Relaxed surfaces of InTl2CdHgTa3O14 (C2/c)

Miller indices refer to the conventional cell with roughly a = 12.8 Å, b = 7.5 Å, c = 12.6 Å, beta = 110.3°. A slab's termination, or an adsorbate's site, needn't be the most stable one. Unless it was free, the lattice is the bulk crystal's, which may come from another functional.

A (010) slab (10 Cd, 10 Hg, 10 In, 140 O, 30 Ta and 20 Tl atoms), relaxed in r2SCAN+rVV10 with the first 88 atoms held:
220
Lattice="12.6107 0 0 -4.4331 11.9832 0 0 0 32.7716" pbc="T T F"
O 0.3 3.446 12.827
O 1.573 8.537 12.827
O 10.243 3.235 13.052
O 4.24 8.748 13.052
O 8.265 1.092 13.308
O 2.175 5.177 13.297
O -0.303 6.806 13.297
O 6.218 10.891 13.308
In 0 0 13.439
In 6.305 0 13.439
Ta 2.07 2.995 13.411
Tl -2.217 5.992 13.439
Tl 4.089 5.992 13.439
Ta -0.198 8.988 13.411
Ta 8.376 2.995 13.467
Ta 6.107 8.988 13.467
O 1.96 1.092 13.571
O 8.481 5.177 13.582
O 6.002 6.806 13.582
O -0.088 10.891 13.571
O 3.937 3.235 13.827
O -2.065 8.748 13.827
O 6.605 3.446 14.051
O 7.878 8.537 14.051
O 5.363 1.059 14.963
O -3.491 10.924 14.963
O 11.424 0.91 15.154
Tl 0.936 5.992 15.226
O 3.059 11.074 15.154
Cd 3.153 0 15.273
Hg -1.108 2.996 15.318
Ta 5.197 2.996 15.318
O 1.503 3.244 15.264
O 0.369 8.74 15.264
Ta -3.325 8.987 15.318
Hg 2.981 8.987 15.318
Tl 9.458 0 15.409
O 8.891 2.748 15.372
Cd 7.241 5.992 15.362
O 5.592 9.235 15.372
O -1.029 5.082 15.481
O 2.902 6.901 15.481
O 5.031 4.932 15.672
O 9.452 7.051 15.672
O 3.789 2.546 16.584
O -1.917 9.437 16.584
O 6.457 2.756 16.809
O 8.026 9.227 16.809
O 1.913 0.815 17.053
O 8.434 4.9 17.065
O 6.049 7.084 17.065
O -0.041 11.168 17.053
Tl 0 0 17.196
Tl 6.305 0 17.196
Ta 2.018 2.997 17.168
Ta 8.324 2.997 17.224
In -2.217 5.992 17.196
In 4.089 5.992 17.196
Ta -0.146 8.986 17.168
Ta 6.159 8.986 17.224
O 8.219 0.815 17.339
O 2.129 4.9 17.327
O -0.256 7.084 17.327
O 6.264 11.168 17.339
O 0.152 2.756 17.584
O 1.721 9.227 17.584
O 10.095 2.546 17.808
O 4.388 9.437 17.808
O -1.274 4.932 18.72
O 3.146 7.051 18.72
O 5.276 5.082 18.911
O 9.207 6.901 18.911
Tl 3.153 0 18.983
O 2.586 2.748 19.02
Cd 0.936 5.992 19.03
O -0.714 9.235 19.02
Cd 9.458 0 19.119
Ta -1.108 2.996 19.074
Hg 5.197 2.996 19.074
O 7.808 3.244 19.129
O 6.675 8.74 19.129
Hg -3.325 8.987 19.074
Ta 2.981 8.987 19.074
O 5.118 0.91 19.238
Tl 7.241 5.992 19.166
O -3.246 11.074 19.238
O 11.668 1.059 19.429
O 2.815 10.924 19.429
O 6.019 4.413 6.951
O 8.464 7.57 6.951
O 4.483 1.558 7.123
O -2.611 10.425 7.123
Cd 3.153 0 7.733
Cd 7.241 5.992 7.745
O 1.487 3.494 7.81
O 0.385 8.49 7.81
O 8.861 2.262 7.889
Hg -1.123 3.04 7.858
Ta 5.242 3.045 7.886
Hg 2.996 8.943 7.858
Ta 9.241 8.938 7.886
O 5.622 9.721 7.889
O 11.469 0.954 8.013
O -1.043 5.15 8.044
O 2.916 6.834 8.044
O 3.014 11.029 8.013
Tl 9.458 0 8.238
Tl 0.936 5.992 8.15
O 3.972 3.801 9.036
O -2.1 8.182 9.036
O 6.434 2.552 9.226
O 8.616 4.863 9.231
O 5.867 7.121 9.231
O 8.049 9.431 9.226
O 2.048 1.007 9.467
Ta 1.983 3.106 9.532
Ta -0.111 8.877 9.532
O -0.176 10.977 9.467
Ta 8.408 2.918 9.558
Ta 6.075 9.066 9.558
In -2.147 6.024 9.714
In 4.019 5.959 9.714
Tl -0.073 0.242 9.866
Tl 1.945 11.742 9.866
O 1.987 5.002 10.016
O -0.114 6.982 10.016
O 8.221 0.87 10.105
O 0.192 2.894 10.132
O 1.68 9.089 10.132
O 6.262 11.113 10.105
O 10.141 2.633 10.27
O 4.342 9.35 10.27
O -1.361 4.978 11.325
O 5.33 5.103 11.324
O 9.153 6.881 11.324
O 3.233 7.005 11.325
Tl 3.153 0 11.435
O 2.669 2.768 11.502
O -0.796 9.215 11.502
O 5.146 0.853 11.63
Hg 5.232 2.99 11.562
Ta -1.119 3.079 11.58
O 7.829 3.319 11.582
O 6.654 8.664 11.582
Ta 2.991 8.904 11.58
Hg 9.251 8.994 11.562
O -3.274 11.131 11.63
Cd 9.458 0 11.716
Cd 0.936 5.992 11.658
Tl 7.241 5.992 11.71
O 11.708 1.106 11.913
O 2.775 10.878 11.913
O 0.33 3.411 20.353
O 1.542 8.572 20.353
O 10.255 3.284 20.536
O 4.228 8.699 20.536
O 2.24 5.167 20.689
O -0.368 6.816 20.689
O 8.31 1.076 20.84
O 6.173 10.907 20.84
Ta 2.15 2.977 20.903
Tl 4.16 5.969 20.9
Tl 10.323 6.014 20.9
Ta -0.278 9.006 20.903
In -0.002 0.013 20.951
Ta 8.389 2.993 20.996
Ta 6.094 8.991 20.996
In 1.874 11.97 20.951
O 8.424 5.16 21.062
O 6.059 6.823 21.062
O 1.922 1.132 21.234
O -0.05 10.851 21.234
O 3.991 3.108 21.359
O -2.119 8.875 21.359
O 6.692 3.315 21.727
O 7.791 8.668 21.727
Tl 0.936 5.992 22.415
O 5.484 1.049 22.545
O 11.472 1.034 22.522
O -3.612 10.934 22.545
O 3.011 10.949 22.522
Tl 9.458 0 22.795
Hg -1.033 3.076 22.843
O 1.607 3.639 22.77
O 0.265 8.344 22.77
Hg 2.905 8.908 22.843
O 9.15 2.772 22.861
Cd 7.241 5.992 22.901
O 5.333 9.211 22.861
Ta 5.196 2.931 23.027
O 5.004 4.894 22.975
O -0.986 5.172 22.957
O 2.859 6.811 22.957
O 9.479 7.089 22.975
Ta -3.324 9.052 23.027
Cd 3.153 0 23.053
O 3.727 2.366 24.083
O -1.855 9.617 24.083
Tl 12.515 0.162 24.432
O 8.139 0.873 24.427
O 6.344 11.11 24.427
Tl 1.968 11.822 24.432
O 1.728 1.028 24.512
O 8.61 4.962 24.478
In 4.099 5.974 24.487
In 10.384 6.01 24.487
O 5.873 7.021 24.478
O 0.145 10.955 24.512
O 6.38 3.021 24.572
Ta 8.334 3.012 24.604
Ta 1.908 3.125 24.567
Ta -0.035 8.858 24.567
Ta 6.149 8.972 24.604
O 8.103 8.963 24.572
O 0.19 3.097 25.115
O 1.682 8.886 25.115
O 2.704 4.716 25.257
O -0.832 7.267 25.257
O 9.353 2.753 25.99
O 5.13 9.23 25.99
